Relaxed structures: P42/mmc PtS(101) on C2/c Rb2PaF7(001)

2 cells of PtS(101) on 1 of Rb2PaF7(001), with [010] along [010]; the film is strained by −0.6% and −0.7% in the plane and +0.7% along its normal. The learned potential PET-MAD placed the film on the substrate, for up to three pairs of terminations. DFT then relaxed up to 6 Å on each side of the interface, with the rest of the substrate held and the rest of the film rigid, and the same atoms of each slab alone.

The interface (42 F, 6 Pa, 32 Pt, 12 Rb and 32 S atoms), relaxed in r2SCAN+rVV10:
124
Lattice="6.9022 0 0 3.4511 6.9991 0 0 0 60.48" pbc="T T F"
F 3.056 2.146 7.91
F 6.266 6.29 8.609
Rb 3.685 5.139 8.84
F 4.974 2.518 9.593
F 1.135 1.145 9.712
Pa 3.3 1.096 9.744
F 8.56 6.82 9.844
Rb 7.007 4.106 10.628
F 2.594 3.032 10.783
F 6.2 6.772 11.372
F 4.296 4.855 11.474
F 4.361 1.654 12.049
Rb 6.861 0.486 12.188
F 8.879 4.903 12.783
Pa 3.663 3.54 13.09
F 5.87 3.57 13.103
F 1.943 2.198 13.341
Rb 6.838 6.604 14.047
F 4.343 5.391 14.278
F 4.266 2.243 14.716
F 6.087 0.2 14.882
F 2.559 4.051 15.32
Rb 6.967 2.838 15.552
F 1.504 0.252 16.198
Pa 3.282 5.881 16.468
F 7.974 5.881 16.468
F 4.955 4.51 16.738
Rb 3.516 1.924 17.384
F 6.01 0.711 17.616
F 2.636 4.562 18.054
F 7.717 2.519 18.22
F 4.343 6.37 18.658
Rb 6.838 5.157 18.889
F 5.398 2.571 19.536
F 2.38 1.201 19.806
Pa 7.072 1.201 19.806
F 8.849 6.83 20.075
Rb 3.386 4.243 20.722
F 7.794 3.03 20.954
F 4.266 6.881 21.392
F 6.087 4.839 21.557
F 6.01 1.69 21.995
Rb 3.516 0.478 22.227
F 8.423 4.911 22.887
Pa 6.76 3.518 23.107
F 4.561 3.526 23.204
F 1.588 2.258 23.44
Rb 3.381 6.6 24.002
F 6.273 5.164 24.487
F 6.347 2.346 24.862
F 4.217 0.383 25.071
Rb 3.696 3.203 25.831
F 8.734 5.179 25.951
F 5.09 6.942 26.036
Pa 6.975 6.174 26.775
F 6.303 4.179 26.919
F 3.84 1.158 27.482
Rb 6.784 1.35 27.599
F 8.47 6.077 28.426
F 5.58 6.24 28.513
S 1.754 3.379 29.8
S 5.214 3.397 29.825
Pt 5.304 5.549 30.58
Pt 8.597 5.531 30.56
Pt 3.485 2.14 30.72
Pt 6.937 2.111 30.724
S 5.194 0.739 31.345
S 1.78 0.746 31.353
S 5.205 5.031 32.745
S 8.661 5.031 32.736
Pt 3.482 3.678 33.48
Pt 6.933 3.686 33.498
Pt 1.759 0.19 33.579
Pt 5.208 0.187 33.575
S 1.759 2.377 34.343
S 5.207 2.376 34.342
S 5.209 6.709 35.842
S 8.66 6.709 35.842
Pt 1.758 1.888 36.62
Pt 5.209 1.888 36.62
Pt 3.484 5.385 36.617
Pt 6.935 5.385 36.617
S 5.21 4.065 37.397
S 8.661 4.065 37.397
S 1.758 1.417 38.887
S 5.209 1.417 38.887
Pt 3.484 0.093 39.663
Pt 6.935 0.093 39.663
Pt 5.209 3.595 39.665
Pt 8.66 3.595 39.665
S 5.21 5.772 40.442
S 8.661 5.772 40.442
S 1.758 3.124 41.932
S 5.209 3.124 41.932
Pt 3.484 1.8 42.708
Pt 6.935 1.8 42.708
Pt 5.209 5.302 42.71
Pt 8.66 5.302 42.71
S 1.759 0.48 43.488
S 5.21 0.48 43.488
S 5.209 4.831 44.977
S 8.66 4.831 44.977
Pt 1.758 0.01 45.755
Pt 5.209 0.01 45.755
Pt 3.484 3.507 45.753
Pt 6.935 3.507 45.753
S 1.759 2.187 46.533
S 5.21 2.187 46.533
S 5.212 6.519 48.014
S 8.663 6.519 48.014
Pt 1.76 1.689 48.792
Pt 5.211 1.689 48.792
Pt 3.486 5.199 48.805
Pt 6.938 5.199 48.805
S 5.212 3.863 49.541
S 8.663 3.863 49.541
S 1.763 1.173 51.06
S 5.214 1.173 51.06
Pt 1.76 3.407 51.739
Pt 5.211 3.407 51.739
Pt 3.487 6.803 51.757
Pt 6.939 6.803 51.757
S 5.213 5.502 52.574
S 8.664 5.502 52.574

The strained slab of P42/mmc PtS(101) alone (32 Pt and 32 S atoms), relaxed in r2SCAN+rVV10:
64
Lattice="6.9022 0 0 3.4511 6.9991 0 0 0 35.84" pbc="T T F"
S 1.76 3.396 6.559
S 5.2 3.397 6.558
Pt 3.48 2.098 7.392
Pt 6.93 2.115 7.4
Pt 5.184 5.481 7.365
Pt 8.687 5.481 7.366
S 1.748 0.72 8.049
S 5.211 0.718 8.049
S 5.212 5.023 9.539
S 8.664 5.022 9.54
Pt 3.488 3.665 10.232
Pt 6.938 3.665 10.228
Pt 1.763 0.187 10.304
Pt 5.207 0.186 10.304
S 1.76 2.36 11.076
S 5.214 2.36 11.076
S 5.215 6.708 12.575
S 8.666 6.708 12.575
Pt 1.764 1.888 13.352
Pt 5.215 1.888 13.352
Pt 3.49 5.385 13.35
Pt 6.941 5.385 13.35
S 5.216 4.064 14.13
S 8.667 4.064 14.13
S 1.764 1.416 15.62
S 5.215 1.416 15.62
Pt 3.49 0.092 16.395
Pt 6.941 0.092 16.395
Pt 5.215 3.595 16.398
Pt 8.666 3.595 16.398
S 5.216 5.771 17.175
S 8.667 5.771 17.175
S 1.764 3.123 18.665
S 5.215 3.123 18.665
Pt 3.49 1.799 19.441
Pt 6.941 1.799 19.441
Pt 5.215 5.302 19.443
Pt 8.666 5.302 19.443
S 1.765 0.479 20.22
S 5.216 0.479 20.22
S 5.215 4.83 21.71
S 8.666 4.83 21.71
Pt 1.764 0.009 22.488
Pt 5.215 0.009 22.488
Pt 3.49 3.506 22.486
Pt 6.941 3.506 22.486
S 1.765 2.186 23.266
S 5.216 2.186 23.266
S 5.218 6.518 24.747
S 8.669 6.518 24.747
Pt 1.766 1.688 25.525
Pt 5.218 1.688 25.525
Pt 3.493 5.199 25.538
Pt 6.944 5.199 25.538
S 5.218 3.862 26.274
S 8.67 3.862 26.274
S 1.769 1.172 27.792
S 5.22 1.172 27.792
Pt 1.766 3.406 28.472
Pt 5.218 3.406 28.472
Pt 3.493 6.802 28.49
Pt 6.945 6.802 28.49
S 5.219 5.501 29.307
S 8.67 5.501 29.307
